Relaxed surfaces of NaCuTe (P63/mmc)

Miller indices refer to the conventional cell with roughly a = 4.4 Å, c = 8.6 Å. A slab's termination, or an adsorbate's site, needn't be the most stable one. Unless it was free, the lattice is the bulk crystal's, which may come from another functional.

A (0001) slab (4 Cu, 4 Na and 4 Te atoms), relaxed in r2SCAN:
12
Lattice="4.386 0 0 0 7.5969 0 0 0 23.4186" pbc="T T F"
Na 0 0.021 7.901
Te 0 2.534 9.544
Cu 0 5.037 9.544
Te 2.193 6.308 9.556
Cu 2.193 1.269 9.667
Na 2.193 3.74 11.665
Na 0 0.058 11.754
Cu 0 2.529 13.751
Te 2.193 1.265 13.875
Te 0 5.088 13.862
Cu 2.193 6.358 13.875
Na 2.193 3.777 15.518

A (0001) slab with CO added as an adsorbate (1 C, 8 Cu, 8 Na, 1 O and 8 Te atoms), relaxed in r2SCAN with the first 14 atoms held:
26
Lattice="4.386 7.5969 0 -4.386 7.5969 0 0 0 23.4186" pbc="T T F"
Na 0 0.021 6.651
Na 0 7.618 6.651
Te 0 2.534 8.294
Cu 0 5.037 8.294
Te -2.193 6.308 8.306
Te 2.193 6.308 8.306
Te 0 10.13 8.294
Cu 0 12.634 8.294
Cu -2.193 8.866 8.417
Cu 2.193 8.866 8.417
Na -2.193 11.337 10.415
Na 2.193 11.337 10.415
Na 0 0.058 10.504
Na 0 7.655 10.504
Cu 0.031 2.524 12.549
Te 2.193 8.877 12.495
Te 0.042 5.091 12.563
Cu -0.029 10.127 12.552
Te -0.049 12.694 12.578
Cu -2.195 6.302 12.659
Te -2.191 8.819 12.76
Cu 2.188 6.456 13.443
Na 2.194 11.372 14.231
Na -2.198 11.318 14.373
C 2.173 6.738 15.235
O 2.175 7.121 16.317

A (0001) slab with CO added as an adsorbate (1 C, 8 Cu, 8 Na, 1 O and 8 Te atoms), relaxed in r2SCAN with the first 14 atoms held:
26
Lattice="4.386 7.5969 0 -4.386 7.5969 0 0 0 23.4186" pbc="T T F"
Na 0 0.021 6.651
Na 0 7.618 6.651
Te 0 2.534 8.294
Cu 0 5.037 8.294
Te -2.193 6.308 8.306
Te 2.193 6.308 8.306
Te 0 10.13 8.294
Cu 0 12.634 8.294
Cu -2.193 8.866 8.417
Cu 2.193 8.866 8.417
Na -2.193 11.337 10.415
Na 2.193 11.337 10.415
Na 0 0.058 10.504
Na 0 7.655 10.504
Cu 0.008 2.537 12.506
Te 2.193 8.871 12.548
Cu -0.007 10.135 12.509
Cu -2.193 6.349 12.646
Te -2.193 8.861 12.61
Te 0 5.088 12.667
Cu 2.193 6.356 12.678
Te 0 12.685 12.674
Na -2.194 11.321 14.346
Na 2.196 11.33 14.292
C 2.151 5.864 15.774
O 2.128 6.901 16.221

A (0001) slab with CO added as an adsorbate (1 C, 8 Cu, 8 Na, 1 O and 8 Te atoms), relaxed in r2SCAN with the first 14 atoms held:
26
Lattice="4.386 7.5969 0 -4.386 7.5969 0 0 0 23.4186" pbc="T T F"
Na 0 0.021 6.651
Na 0 7.618 6.651
Te 0 2.534 8.294
Cu 0 5.037 8.294
Te -2.193 6.308 8.306
Te 2.193 6.308 8.306
Te 0 10.13 8.294
Cu 0 12.634 8.294
Cu -2.193 8.866 8.417
Cu 2.193 8.866 8.417
Na -2.193 11.337 10.415
Na 2.193 11.337 10.415
Na 0 0.058 10.504
Na 0 7.655 10.504
Cu 0.005 2.541 12.526
Cu -0.004 10.125 12.476
Cu 2.187 6.352 12.643
Te -2.194 8.86 12.596
Te 2.193 8.867 12.565
Te -0.003 12.683 12.592
Cu -2.188 6.345 12.65
Te 0.001 5.086 12.766
Na -2.108 11.339 14.342
Na 2.11 11.328 14.322
C 0.29 3.431 15.91
O -0.761 3.304 16.328

A (0001) slab (8 Cu, 8 Na and 8 Te atoms), relaxed in r2SCAN with the first 14 atoms held:
24
Lattice="4.386 7.5969 0 -4.386 7.5969 0 0 0 23.4186" pbc="T T F"
Na 0 0.021 6.651
Na 0 7.618 6.651
Te 0 2.534 8.294
Cu 0 5.037 8.294
Te -2.193 6.308 8.306
Te 2.193 6.308 8.306
Te 0 10.13 8.294
Cu 0 12.634 8.294
Cu -2.193 8.866 8.417
Cu 2.193 8.866 8.417
Na -2.193 11.337 10.415
Na 2.193 11.337 10.415
Na 0 0.058 10.504
Na 0 7.655 10.504
Cu 0.007 2.534 12.515
Cu 0.001 10.123 12.507
Cu 2.196 6.355 12.642
Te -2.191 8.86 12.598
Te 2.199 8.867 12.588
Te 0.003 12.681 12.647
Te 0.003 5.088 12.675
Cu -2.19 6.352 12.655
Na -2.181 11.34 14.283
Na 2.192 11.347 14.281
